Relaxed structures: Ca2NH

A uniaxial stress strained Ca2NH along [0001]. Positive strain is tensile. Indices refer to the conventional cell of the ordered crystal (P-3m1). The atoms and the rest of the lattice relaxed, so that the only stress is the imposed one.

Ca2NH (P-3m1), -1% uniaxial strain along [0001], relaxed in PBEsol (VASP):
{"group": "P-3m1", "cell": {"a": 3.466, "c": 6.015}, "sites": [["Ca", "2d", "1/3", "2/3", 0.7109], ["H", "1a", 0, 0, 0], ["N", "1b", 0, 0, 0.5]]}

Ca2NH (P-3m1), -2% uniaxial strain along [0001], relaxed in PBEsol (VASP):
{"group": "P-3m1", "cell": {"a": 3.467, "c": 5.955}, "sites": [["Ca", "2d", "1/3", "2/3", 0.7122], ["H", "1a", 0, 0, 0], ["N", "1b", 0, 0, 0.5]]}

Ca2NH (P-3m1), -3% uniaxial strain along [0001], relaxed in PBEsol (VASP):
{"group": "P-3m1", "cell": {"a": 3.468, "c": 5.894}, "sites": [["Ca", "2d", "1/3", "2/3", 0.7136], ["H", "1a", 0, 0, 0], ["N", "1b", 0, 0, 0.5]]}

Ca2NH (P-3m1), -3% uniaxial strain along [0001], other dimensions held, relaxed in PBEsol (VASP):
{"group": "P-3m1", "cell": {"a": 3.465, "c": 5.894}, "sites": [["Ca", "2d", "1/3", "2/3", 0.7137], ["H", "1a", 0, 0, 0], ["N", "1b", 0, 0, 0.5]]}
